Relaxed structures from a DFT study of P on Al's site in Al7BN8 (Cm)

They can include metastable forms and reference structures, such as a clean host or a free molecule. Learned potentials proposed many of the starting structures, and made any amorphous part.

A periodic cell (Al41B6N48P), relaxed in HSE06:
96
Lattice="9.7657 0 0.0055 4.8829 -9.1373 0.0027 -0.0177 0 -10.5579" pbc="T T T"
N 7.972 -9.118 -10.491
N 8.001 -3.041 -10.536
Al 9.879 -3.046 -10.499
Al 4.981 0.001 -10.535
Al 9.738 -0.005 -10.497
Al 7.363 -7.569 -9.654
N 10.403 -7.594 -9.691
Al 12.229 -7.561 -9.738
Al 2.448 -4.601 -9.644
N 10.329 -4.616 -9.626
N 5.475 -4.527 -9.644
Al 7.359 -4.535 -9.646
Al 7.361 -1.554 -9.645
Al 2.492 -1.48 -9.578
N 5.478 -1.549 -9.643
N 10.374 -1.491 -9.585
N 5.384 -7.566 -9.519
N 8.075 -7.316 -8.044
P 4.741 -7.595 -7.888
Al 9.85 -7.569 -7.91
N 12.77 -7.336 -7.878
Al 4.924 -4.566 -7.883
Al 9.761 -4.618 -7.853
N 3.025 -4.698 -7.801
N 7.843 -4.37 -7.776
N 7.902 -1.634 -7.799
Al 9.821 -1.588 -7.809
Al 5.01 -1.519 -7.844
N 3.125 -1.513 -7.733
N 5.43 -6.21 -7.104
N 10.449 -9.1 -7.022
Al 12.302 -9.101 -7.01
Al 7.352 -6.06 -7.033
N 10.619 -6.086 -7.008
B 12.188 -6.018 -7.028
N 10.384 -3.152 -6.989
N 5.7 -3.069 -7
B 7.323 -3.055 -6.994
Al 2.454 -3.116 -6.95
B 2.435 -0.587 -6.66
N 1.062 -0.517 -6.716
N 12.744 -6.105 -5.406
N 7.86 -3.057 -5.398
Al 4.859 -6.15 -5.288
N 7.979 -6.122 -5.291
Al 9.876 -6.114 -5.274
Al 4.995 -3.065 -5.253
Al 9.76 -3.073 -5.259
N 3.075 -0.117 -5.312
Al 4.942 -0.028 -5.282
N 8.018 -0.004 -5.273
N 3.112 -3.082 -5.227
Al 0.129 -0.073 -5.218
N 10.376 -7.651 -4.359
Al 12.254 -7.655 -4.37
N 5.506 -7.634 -4.371
Al 7.392 -7.637 -4.394
Al 2.476 -4.572 -4.354
N 5.487 -4.639 -4.396
Al 7.373 -4.622 -4.384
N 5.522 -1.532 -4.352
Al 7.396 -1.508 -4.367
N 10.361 -4.582 -4.344
Al 2.468 -1.624 -4.283
N 10.347 -1.607 -4.247
Al 4.955 -7.642 -2.583
Al 9.831 -7.612 -2.582
Al 4.946 -4.571 -2.603
Al 9.829 -4.583 -2.568
Al 4.961 -1.545 -2.579
N 12.799 -7.752 -2.523
N 7.913 -7.504 -2.536
N 7.905 -4.697 -2.542
N 3.031 -4.441 -2.516
N 3.036 -1.674 -2.464
Al 9.822 -1.52 -2.498
N 7.907 -1.385 -2.5
N 5.692 -6.101 -1.751
N 5.539 -9.122 -1.655
B 7.33 -6.08 -1.742
N 10.412 -6.099 -1.717
Al 12.251 -6.089 -1.722
N 5.535 -3.066 -1.722
Al 7.375 -3.054 -1.704
N 10.588 -3.06 -1.689
B 2.448 -3.04 -1.685
Al 2.5 -0.002 -1.678
N 5.701 -0.01 -1.736
B 7.332 -0.016 -1.728
N 7.819 -6.07 -0.208
N 2.966 -3.039 -0.093
N 7.873 -0.003 -0.124
Al 9.727 -6.105 -0.006
N 12.898 -6.061 -0.006
Al 4.994 -6.041 -0.003
Al 4.866 -3.038 -0.007

A periodic cell (Al41B6N48P, charge -1, net moment 1 μB), relaxed in HSE06:
96
Lattice="9.7657 0 0.0055 4.8829 -9.1373 0.0027 -0.0177 0 -10.5579" pbc="T T T"
N 7.981 -9.12 -10.489
Al 4.981 -6.057 -10.541
Al 9.88 -3.053 -10.5
N 8.001 -3.038 -10.535
Al 4.994 -0.001 -10.538
Al 9.708 -0.003 -10.457
N 10.421 -7.603 -9.689
Al 12.262 -7.611 -9.693
Al 7.365 -7.578 -9.633
Al 2.453 -4.611 -9.637
N 10.332 -4.621 -9.624
N 5.476 -4.53 -9.642
Al 7.36 -4.536 -9.642
N 5.487 -1.551 -9.646
Al 2.495 -1.483 -9.578
Al 7.381 -1.53 -9.629
N 10.382 -1.51 -9.592
N 5.404 -7.572 -9.502
N 8.094 -7.341 -8.027
P 4.648 -7.667 -7.887
Al 9.876 -7.563 -7.904
Al 4.921 -4.579 -7.873
N 12.722 -7.218 -7.83
N 3.019 -4.649 -7.799
Al 9.755 -4.598 -7.847
N 7.84 -4.402 -7.776
N 7.871 -1.739 -7.763
Al 5.028 -1.52 -7.843
Al 9.788 -1.545 -7.822
N 3.136 -1.492 -7.734
Al 12.358 -9.107 -7.092
N 5.425 -6.211 -7.1
N 10.48 -9.1 -7.032
Al 7.334 -6.086 -7.035
N 10.606 -6.055 -6.998
B 12.189 -5.975 -7.018
N 5.691 -3.081 -6.996
B 7.322 -3.075 -7.004
N 10.377 -3.12 -6.992
Al 2.449 -3.084 -6.95
B 2.446 -0.56 -6.676
N 1.071 -0.483 -6.74
N 12.742 -6.079 -5.385
N 7.858 -3.075 -5.385
Al 4.859 -6.151 -5.303
N 7.974 -6.124 -5.284
Al 9.869 -6.103 -5.274
Al 4.991 -3.072 -5.255
Al 9.755 -3.064 -5.262
N 3.084 -0.109 -5.317
Al 4.957 -0.024 -5.301
N 8.018 -0.005 -5.306
N 3.106 -3.072 -5.221
Al 0.128 -0.053 -5.24
Al 12.259 -7.651 -4.398
N 5.507 -7.63 -4.362
Al 7.39 -7.637 -4.391
N 10.377 -7.646 -4.367
N 5.481 -4.64 -4.383
Al 7.368 -4.626 -4.378
N 5.519 -1.532 -4.362
Al 7.396 -1.51 -4.393
Al 2.475 -4.564 -4.344
N 10.358 -4.572 -4.338
Al 2.469 -1.611 -4.286
N 10.35 -1.589 -4.257
Al 4.952 -7.647 -2.576
Al 9.832 -7.615 -2.589
Al 4.946 -4.576 -2.594
Al 9.827 -4.586 -2.564
Al 4.958 -1.547 -2.588
N 12.797 -7.75 -2.549
N 7.912 -7.508 -2.532
N 7.904 -4.704 -2.534
N 3.029 -4.442 -2.504
N 3.033 -1.673 -2.465
Al 9.82 -1.513 -2.503
N 7.906 -1.397 -2.53
N 5.69 -0.014 -1.754
N 5.694 -6.106 -1.738
B 7.334 -6.084 -1.731
N 10.415 -6.104 -1.718
Al 12.256 -6.105 -1.712
N 5.536 -3.064 -1.724
Al 7.377 -3.05 -1.705
N 10.586 -3.06 -1.693
B 2.451 -3.046 -1.681
Al 2.493 -0.003 -1.667
B 7.334 -0.023 -1.747
N 5.532 -9.125 -1.636
N 7.83 -6.077 -0.199
N 7.852 -0.016 -0.212
N 2.973 -3.046 -0.096
Al 9.74 -6.116 0.001
N 12.901 -6.085 0.008
Al 4.874 -3.04 -0.003

A periodic cell (Al41B6N48P, charge -2), relaxed in HSE06:
96
Lattice="9.7657 0 0.0055 4.8829 -9.1373 0.0027 -0.0177 0 -10.5579" pbc="T T T"
N 7.986 -9.113 -10.482
Al 9.876 -9.134 -10.546
Al 14.576 -9.133 -10.453
Al 5.003 -6.06 -10.524
N 12.902 -6.092 -10.549
Al 9.893 -3.055 -10.507
Al 4.869 -3.034 -10.547
N 8.013 -3.038 -10.538
N 10.425 -7.606 -9.709
Al 12.269 -7.623 -9.7
N 5.451 -7.584 -9.56
Al 7.377 -7.56 -9.608
Al 2.476 -4.618 -9.632
N 10.353 -4.621 -9.632
N 5.488 -4.519 -9.637
Al 7.372 -4.534 -9.633
Al 2.495 -1.481 -9.585
N 5.495 -1.535 -9.646
Al 7.386 -1.532 -9.644
N 10.391 -1.518 -9.606
P 4.492 -7.971 -8.084
N 8.135 -7.272 -8.028
Al 9.907 -7.53 -7.912
N 12.641 -7.252 -7.853
Al 9.774 -4.583 -7.852
N 3.036 -4.659 -7.802
Al 4.964 -4.574 -7.838
N 7.885 -4.345 -7.793
N 7.87 -1.704 -7.774
Al 5.019 -1.498 -7.848
Al 9.788 -1.531 -7.836
N 3.136 -1.489 -7.743
Al 12.314 -9.12 -7.053
N 10.461 -9.083 -7.028
N 5.561 -5.98 -6.954
Al 7.35 -6.025 -7.011
N 10.628 -6.034 -6.993
B 12.214 -5.985 -7.037
Al 2.464 -3.091 -6.954
N 10.392 -3.104 -6.997
N 5.707 -3.015 -7.004
B 7.327 -3.041 -7.035
B 2.447 -0.559 -6.677
N 1.077 -0.487 -6.745
N 12.766 -6.075 -5.36
N 7.873 -3.058 -5.378
Al 4.897 -6.112 -5.317
N 8.032 -6.106 -5.257
Al 9.905 -6.088 -5.267
Al 5.019 -3.067 -5.26
Al 9.767 -3.05 -5.266
N 3.086 -0.099 -5.315
Al 0.14 -0.02 -5.256
Al 4.954 -0.01 -5.294
N 8.023 0 -5.295
N 3.125 -3.062 -5.225
N 5.52 -7.616 -4.352
Al 7.399 -7.614 -4.396
N 10.4 -7.639 -4.364
Al 12.284 -7.634 -4.391
Al 7.373 -4.616 -4.378
N 5.526 -1.517 -4.36
Al 7.404 -1.506 -4.387
Al 2.508 -4.558 -4.341
N 5.494 -4.601 -4.328
N 10.391 -4.55 -4.337
Al 2.476 -1.603 -4.292
N 10.359 -1.571 -4.266
Al 4.968 -7.638 -2.572
Al 9.842 -7.609 -2.594
Al 4.96 -4.562 -2.569
Al 9.843 -4.579 -2.571
Al 4.963 -1.544 -2.589
N 12.811 -7.745 -2.546
N 7.923 -7.503 -2.527
N 7.924 -4.693 -2.529
N 3.042 -4.431 -2.489
N 3.04 -1.669 -2.465
Al 9.83 -1.508 -2.512
N 7.912 -1.398 -2.534
N 5.69 -0.011 -1.762
Al 7.378 -9.132 -1.658
N 5.71 -6.096 -1.729
B 7.347 -6.076 -1.726
N 10.43 -6.099 -1.723
Al 12.272 -6.103 -1.709
N 10.598 -3.055 -1.699
B 2.464 -3.046 -1.68
N 5.547 -3.047 -1.706
Al 7.388 -3.048 -1.705
B 7.337 -0.032 -1.742
N 5.535 -9.129 -1.643
N 7.848 -6.067 -0.201
N 7.838 -0.028 -0.239
N 2.987 -3.044 -0.094
Al 9.751 -6.114 -0.003

A periodic cell (Al41B6N48P, charge +1, net moment 1 μB), relaxed in HSE06:
96
Lattice="9.7657 0 0.0055 4.8829 -9.1373 0.0027 -0.0177 0 -10.5579" pbc="T T T"
Al 5.01 -6.078 -10.519
Al 9.779 -6.083 -10.533
N 12.908 -6.085 -10.494
N 8.019 -3.059 -10.533
Al 4.836 -3.046 -10.541
Al 9.905 -3.044 -10.54
N 3.138 -0.013 -10.518
Al 5.022 -0.003 -10.525
Al 9.75 -0.031 -10.546
Al 12.298 -7.637 -9.7
Al 7.465 -7.65 -9.623
N 10.422 -7.586 -9.601
N 5.483 -4.555 -9.622
N 10.375 -4.584 -9.61
Al 2.498 -4.547 -9.598
Al 7.37 -4.541 -9.64
Al 7.369 -1.577 -9.648
Al 2.526 -1.538 -9.605
N 5.496 -1.549 -9.634
N 10.384 -1.492 -9.625
N 5.539 -7.641 -9.495
N 13.151 -7.954 -8.031
P 4.973 -7.704 -7.919
Al 4.877 -4.566 -7.876
Al 4.929 -1.538 -7.862
Al 9.809 -1.541 -7.879
N 7.98 -7.698 -7.778
Al 9.897 -7.608 -7.824
N 7.891 -4.471 -7.779
Al 9.813 -4.517 -7.847
N 7.906 -1.757 -7.785
N 2.983 -4.83 -7.687
N 3.016 -1.215 -7.732
N 5.669 -8.997 -7.084
N 5.449 -6.291 -7.121
Al 2.536 -2.965 -7.066
B 7.442 -9.046 -6.993
Al 7.373 -6.105 -6.99
N 5.707 -3.097 -6.998
B 7.335 -3.08 -6.995
N 10.44 -3.008 -6.992
Al 7.42 -0.123 -6.988
N 5.587 -0.003 -7.001
N 10.585 -6.036 -6.937
B 12.061 -5.735 -6.731
N 7.857 -9.082 -5.407
N 12.698 -6.048 -5.371
N 7.86 -3.047 -5.393
Al 9.77 -9.129 -5.28
N 12.889 -9.122 -5.252
Al 4.837 -6.108 -5.293
N 7.959 -6.078 -5.255
N 3.119 -3.023 -5.291
Al 4.996 -3.043 -5.256
Al 9.761 -3.025 -5.275
Al 4.987 -9.102 -5.248
Al 9.831 -6.074 -5.198
N 5.473 -7.569 -4.357
N 5.473 -4.616 -4.386
Al 7.359 -4.585 -4.354
Al 2.502 -1.525 -4.395
N 5.489 -1.494 -4.361
Al 7.372 -1.491 -4.362
N 10.382 -1.508 -4.381
Al 7.363 -7.565 -4.338
N 10.35 -7.627 -4.342
Al 12.222 -7.643 -4.348
Al 2.474 -4.471 -4.329
N 10.358 -4.523 -4.34
Al 4.945 -7.62 -2.567
Al 9.841 -7.601 -2.551
Al 4.959 -4.561 -2.576
Al 9.827 -4.573 -2.558
Al 4.953 -1.536 -2.575
Al 9.848 -1.495 -2.583
N 12.799 -7.733 -2.517
N 7.919 -7.475 -2.501
N 7.907 -4.711 -2.509
N 3.042 -4.432 -2.524
N 3.034 -1.634 -2.549
N 7.926 -1.394 -2.529
N 5.555 -9.117 -1.693
N 5.713 -6.104 -1.707
B 7.35 -6.099 -1.713
N 10.436 -6.082 -1.695
Al 12.278 -6.075 -1.682
B 2.458 -3.037 -1.742
N 5.544 -3.05 -1.709
Al 7.385 -3.046 -1.697
N 10.585 -3.031 -1.75
Al 2.517 -0.004 -1.691
N 5.715 -0.002 -1.731
B 7.349 -0.019 -1.73
N 2.962 -3.043 -0.215
N 7.88 -0.028 -0.179
N 7.882 -6.102 -0.107

A periodic cell (Al41B6N48P, charge +2), relaxed in DD-RSH-CAM:
96
Lattice="9.7657 0 0.0055 4.8829 -9.1373 0.0027 -0.0177 0 -10.5579" pbc="T T T"
N 8.021 -9.134 -10.526
Al 5.01 -6.083 -10.523
Al 9.769 -6.092 -10.541
N 12.908 -6.112 -10.498
N 8.006 -3.066 -10.539
Al 9.885 -3.05 -10.539
Al 5.023 -0.006 -10.532
Al 12.298 -7.661 -9.709
Al 7.358 -1.586 -9.66
Al 7.461 -7.645 -9.63
N 10.423 -7.591 -9.606
Al 2.463 -4.612 -9.633
N 5.468 -4.553 -9.62
N 10.36 -4.589 -9.612
Al 7.36 -4.545 -9.648
N 5.484 -1.559 -9.636
Al 2.491 -1.483 -9.646
N 10.368 -1.496 -9.628
N 5.539 -7.648 -9.498
N 13.161 -7.956 -8.038
P 4.98 -7.722 -7.931
Al 4.924 -4.606 -7.865
Al 9.79 -4.506 -7.854
Al 4.978 -1.511 -7.857
Al 9.783 -1.543 -7.886
N 7.988 -7.739 -7.786
Al 9.912 -7.601 -7.833
N 7.874 -4.486 -7.786
N 7.886 -1.76 -7.794
N 3.043 -1.337 -7.788
N 2.994 -4.663 -7.718
N 5.676 -9.018 -7.102
N 5.453 -6.312 -7.127
B 7.449 -9.092 -7.012
N 10.481 -9.125 -6.997
Al 7.383 -6.135 -6.995
N 10.613 -6.001 -6.959
N 5.676 -3.098 -7.008
B 7.318 -3.082 -6.996
N 10.41 -2.999 -6.982
Al 7.431 -0.118 -6.991
Al 2.48 -2.942 -6.946
B 12.071 -5.655 -6.753
N 7.861 -9.113 -5.432
N 12.709 -6.009 -5.411
N 7.843 -3.051 -5.399
Al 9.775 -9.127 -5.281
N 12.894 -9.123 -5.26
Al 4.844 -6.112 -5.294
N 7.971 -6.087 -5.268
Al 9.739 -3.024 -5.261
Al 4.99 -9.11 -5.25
Al 9.845 -6.067 -5.206
N 3.117 -3.016 -5.235
Al 4.996 -3.044 -5.247
N 5.48 -7.575 -4.369
Al 7.37 -7.573 -4.357
N 10.359 -7.62 -4.357
Al 12.228 -7.637 -4.37
N 5.472 -4.621 -4.389
Al 7.358 -4.597 -4.362
Al 2.495 -1.523 -4.356
N 5.485 -1.492 -4.362
Al 7.366 -1.487 -4.364
N 10.379 -1.512 -4.372
Al 2.47 -4.465 -4.297
N 10.358 -4.52 -4.335
Al 4.948 -7.623 -2.577
Al 9.846 -7.602 -2.563
Al 4.962 -4.568 -2.577
Al 9.827 -4.578 -2.553
Al 4.955 -1.537 -2.576
Al 9.845 -1.497 -2.576
N 12.803 -7.726 -2.538
N 7.922 -7.483 -2.519
N 7.907 -4.714 -2.516
N 3.041 -4.43 -2.49
N 3.034 -1.643 -2.509
N 7.923 -1.399 -2.534
N 5.553 -9.117 -1.695
Al 7.395 -9.128 -1.694
N 5.713 -6.108 -1.711
B 7.346 -6.099 -1.722
N 10.435 -6.089 -1.697
Al 12.274 -6.093 -1.686
N 5.544 -3.054 -1.719
Al 7.383 -3.052 -1.706
B 2.451 -3.04 -1.709
N 10.593 -3.035 -1.731
N 5.715 -0.005 -1.737
B 7.341 -0.033 -1.738
N 7.876 -0.041 -0.184
N 7.876 -6.103 -0.109
N 2.977 -3.052 -0.096
Al 4.875 -3.05 -0.005
Al 9.757 -0.034 0.001

A periodic cell (Al41B6N48P), relaxed in DD-RSH-CAM:
96
Lattice="9.7657 0 0.0055 4.8829 -9.1373 0.0027 -0.0177 0 -10.5579" pbc="T T T"
N 7.97 -9.115 -10.488
Al 9.864 -9.135 -10.531
N 7.998 -3.039 -10.536
Al 9.876 -3.045 -10.499
Al 9.737 -0.003 -10.496
Al 7.367 -7.562 -9.655
N 10.405 -7.593 -9.694
Al 12.229 -7.56 -9.739
Al 2.447 -4.599 -9.646
N 10.33 -4.614 -9.627
N 5.473 -4.525 -9.646
Al 7.356 -4.531 -9.648
Al 7.361 -1.552 -9.644
Al 2.489 -1.479 -9.577
N 5.477 -1.546 -9.641
N 10.374 -1.491 -9.584
N 5.383 -7.559 -9.52
N 8.083 -7.299 -8.053
P 4.741 -7.58 -7.893
Al 9.852 -7.565 -7.913
N 12.775 -7.337 -7.88
Al 4.923 -4.562 -7.886
Al 9.764 -4.617 -7.855
N 3.025 -4.696 -7.803
N 7.845 -4.369 -7.779
N 7.905 -1.632 -7.8
Al 9.825 -1.593 -7.805
Al 5.007 -1.518 -7.843
N 3.122 -1.519 -7.728
N 5.43 -6.203 -7.108
N 10.447 -9.099 -7.023
Al 12.3 -9.105 -7.008
Al 7.356 -6.056 -7.038
N 10.62 -6.086 -7.009
B 12.188 -6.018 -7.03
N 10.384 -3.158 -6.987
N 5.698 -3.067 -7.001
B 7.323 -3.057 -6.994
Al 2.453 -3.121 -6.948
B 2.43 -0.598 -6.652
N 1.061 -0.534 -6.705
N 12.746 -6.106 -5.405
N 7.861 -3.059 -5.396
Al 4.859 -6.151 -5.289
N 7.978 -6.124 -5.293
Al 9.877 -6.116 -5.275
Al 4.993 -3.067 -5.253
Al 9.76 -3.076 -5.258
N 3.075 -0.125 -5.308
Al 4.938 -0.03 -5.282
N 8.018 -0.006 -5.272
N 3.109 -3.085 -5.226
Al 0.131 -0.079 -5.215
N 10.376 -7.653 -4.36
Al 12.254 -7.657 -4.371
N 5.506 -7.636 -4.373
Al 7.39 -7.639 -4.394
Al 2.476 -4.574 -4.354
N 5.487 -4.639 -4.396
Al 7.372 -4.624 -4.385
N 5.521 -1.534 -4.353
Al 7.394 -1.511 -4.368
N 10.362 -4.585 -4.344
Al 2.467 -1.629 -4.28
N 10.347 -1.611 -4.242
Al 4.957 -7.642 -2.583
Al 9.832 -7.612 -2.583
Al 4.947 -4.57 -2.603
Al 9.83 -4.585 -2.57
Al 4.962 -1.546 -2.58
N 12.8 -7.75 -2.525
N 7.913 -7.507 -2.537
N 7.906 -4.694 -2.544
N 3.032 -4.444 -2.517
N 3.037 -1.672 -2.463
Al 9.822 -1.521 -2.498
N 7.907 -1.387 -2.501
N 5.54 -9.122 -1.654
N 5.691 -6.1 -1.749
B 7.33 -6.078 -1.739
N 10.413 -6.1 -1.719
Al 12.251 -6.088 -1.722
N 5.536 -3.065 -1.723
Al 7.374 -3.053 -1.703
N 10.586 -3.06 -1.687
B 2.447 -3.039 -1.683
Al 2.499 -0.001 -1.675
N 5.699 -0.011 -1.736
B 7.332 -0.016 -1.728
N 7.823 -6.066 -0.208
N 2.969 -3.038 -0.091
N 7.874 -0.001 -0.121
Al 9.73 -6.103 -0.008
N 12.894 -6.06 -0.007
Al 4.989 -6.038 -0.003
Al 4.867 -3.035 -0.007

A periodic cell (Al41B6N48P, charge -1, net moment 1 μB), relaxed in DD-RSH-CAM:
96
Lattice="9.7657 0 0.0055 4.8829 -9.1373 0.0027 -0.0177 0 -10.5579" pbc="T T T"
N 7.979 -9.118 -10.486
Al 4.976 -6.053 -10.543
Al 9.877 -3.052 -10.5
N 7.998 -3.034 -10.534
Al 4.994 0.001 -10.537
Al 9.706 -0.001 -10.454
N 10.422 -7.601 -9.691
Al 12.26 -7.609 -9.696
Al 7.367 -7.57 -9.635
Al 2.452 -4.608 -9.639
N 10.333 -4.619 -9.625
N 5.474 -4.528 -9.643
Al 7.358 -4.531 -9.645
Al 2.492 -1.482 -9.578
N 5.485 -1.549 -9.644
Al 7.38 -1.527 -9.628
N 10.382 -1.511 -9.591
N 5.398 -7.562 -9.502
N 8.099 -7.32 -8.038
P 4.654 -7.647 -7.887
Al 9.875 -7.559 -7.908
Al 4.921 -4.572 -7.875
N 12.73 -7.218 -7.834
N 3.02 -4.649 -7.801
Al 9.758 -4.599 -7.848
N 7.842 -4.4 -7.78
N 7.874 -1.739 -7.762
Al 9.793 -1.555 -7.818
Al 5.024 -1.518 -7.842
N 3.132 -1.5 -7.728
Al 12.353 -9.112 -7.089
N 5.425 -6.199 -7.103
N 10.475 -9.098 -7.033
Al 7.337 -6.079 -7.039
N 10.608 -6.057 -7
B 12.19 -5.978 -7.023
N 5.69 -3.077 -6.996
B 7.323 -3.074 -7.005
N 10.378 -3.13 -6.99
Al 2.448 -3.092 -6.947
B 2.439 -0.575 -6.667
N 1.069 -0.505 -6.728
N 12.746 -6.082 -5.385
N 7.86 -3.076 -5.382
Al 4.861 -6.151 -5.304
N 7.975 -6.126 -5.287
Al 9.872 -6.106 -5.275
Al 4.992 -3.073 -5.255
Al 9.756 -3.068 -5.261
N 3.082 -0.118 -5.313
Al 4.953 -0.026 -5.301
N 8.018 -0.007 -5.306
N 3.105 -3.076 -5.219
Al 0.13 -0.06 -5.236
Al 12.259 -7.654 -4.398
N 5.507 -7.633 -4.364
Al 7.388 -7.639 -4.392
N 10.377 -7.649 -4.369
N 5.482 -4.64 -4.384
Al 7.367 -4.629 -4.38
N 5.519 -1.533 -4.362
Al 7.394 -1.511 -4.393
Al 2.475 -4.567 -4.345
N 10.359 -4.576 -4.338
Al 2.467 -1.617 -4.282
N 10.349 -1.594 -4.252
N 12.798 -7.746 -2.55
Al 4.954 -7.648 -2.576
Al 9.833 -7.615 -2.59
Al 4.947 -4.575 -2.594
Al 9.828 -4.587 -2.565
Al 4.96 -1.548 -2.588
N 7.913 -7.51 -2.534
N 7.906 -4.701 -2.536
N 3.03 -4.444 -2.506
N 3.034 -1.671 -2.464
Al 9.821 -1.514 -2.502
N 7.906 -1.399 -2.53
N 5.687 -0.014 -1.753
N 5.693 -6.104 -1.738
B 7.334 -6.082 -1.729
N 10.417 -6.104 -1.72
Al 12.256 -6.104 -1.712
N 5.537 -3.064 -1.724
N 10.585 -3.061 -1.691
B 2.45 -3.046 -1.679
Al 7.377 -3.05 -1.704
Al 2.491 -0.002 -1.664
B 7.333 -0.023 -1.747
N 5.532 -9.125 -1.635
N 7.832 -6.073 -0.199
N 7.853 -0.014 -0.213
N 2.976 -3.044 -0.094
Al 9.742 -6.113 -0.002
N 12.897 -6.083 0.008
Al 4.875 -3.038 -0.004

A periodic cell (Al41B6N48P, charge -2), relaxed in DD-RSH-CAM:
96
Lattice="9.7657 0 0.0055 4.8829 -9.1373 0.0027 -0.0177 0 -10.5579" pbc="T T T"
N 7.983 -9.111 -10.479
Al 9.874 -9.133 -10.545
Al 14.575 -9.134 -10.454
Al 4.999 -6.056 -10.526
Al 9.892 -3.055 -10.506
Al 4.87 -3.032 -10.546
N 8.012 -3.035 -10.538
N 10.422 -7.605 -9.712
Al 12.262 -7.619 -9.706
N 5.445 -7.58 -9.57
Al 7.375 -7.552 -9.61
Al 2.474 -4.617 -9.634
N 10.353 -4.619 -9.634
N 5.487 -4.518 -9.638
Al 7.369 -4.529 -9.634
Al 2.492 -1.481 -9.585
N 5.492 -1.532 -9.643
Al 7.383 -1.532 -9.645
N 10.39 -1.52 -9.605
P 4.487 -7.971 -8.096
N 8.137 -7.251 -8.038
Al 9.902 -7.527 -7.916
N 12.639 -7.26 -7.862
Al 9.777 -4.583 -7.853
N 3.036 -4.662 -7.806
Al 4.967 -4.568 -7.836
N 7.889 -4.34 -7.797
N 7.872 -1.7 -7.775
Al 5.014 -1.497 -7.846
Al 9.792 -1.539 -7.833
N 3.131 -1.497 -7.739
N 10.456 -9.082 -7.028
Al 12.308 -9.125 -7.048
Al 7.355 -6.015 -7.012
N 10.628 -6.037 -6.996
B 12.214 -5.991 -7.045
Al 2.465 -3.1 -6.952
N 10.394 -3.111 -6.995
N 5.707 -3.008 -7.005
B 7.328 -3.037 -7.038
N 5.573 -5.953 -6.942
B 2.441 -0.572 -6.67
N 1.075 -0.504 -6.734
N 12.77 -6.079 -5.36
N 7.877 -3.058 -5.374
Al 4.902 -6.11 -5.316
N 8.036 -6.107 -5.256
Al 9.908 -6.09 -5.268
Al 5.022 -3.068 -5.259
Al 9.77 -3.053 -5.265
N 3.085 -0.107 -5.312
Al 0.144 -0.026 -5.25
Al 4.952 -0.012 -5.293
N 8.025 -0.002 -5.294
N 3.126 -3.066 -5.225
N 5.521 -7.619 -4.352
Al 7.399 -7.614 -4.397
N 10.4 -7.642 -4.366
Al 12.284 -7.637 -4.391
Al 7.374 -4.617 -4.379
N 5.525 -1.517 -4.359
Al 7.402 -1.507 -4.386
Al 2.509 -4.561 -4.344
N 5.496 -4.598 -4.324
N 10.394 -4.554 -4.337
Al 2.476 -1.609 -4.289
N 10.36 -1.576 -4.261
Al 4.97 -7.638 -2.571
Al 9.843 -7.61 -2.594
Al 4.962 -4.559 -2.569
Al 9.845 -4.581 -2.573
Al 4.965 -1.544 -2.588
N 12.812 -7.741 -2.547
N 7.925 -7.506 -2.528
N 7.926 -4.689 -2.531
N 3.043 -4.434 -2.492
N 3.042 -1.667 -2.465
Al 9.83 -1.509 -2.511
N 7.913 -1.4 -2.533
N 5.689 -0.011 -1.761
Al 7.376 -9.132 -1.655
N 5.709 -6.094 -1.729
B 7.347 -6.074 -1.723
N 10.431 -6.099 -1.725
Al 12.271 -6.101 -1.71
N 10.597 -3.057 -1.697
B 2.464 -3.046 -1.679
N 5.548 -3.046 -1.705
Al 7.387 -3.048 -1.704
B 7.337 -0.033 -1.738
N 5.535 -9.131 -1.644
N 7.85 -6.062 -0.201
N 7.838 -0.026 -0.236
N 2.99 -3.043 -0.092
Al 9.752 -6.112 -0.006
N 12.916 -6.089 0.007
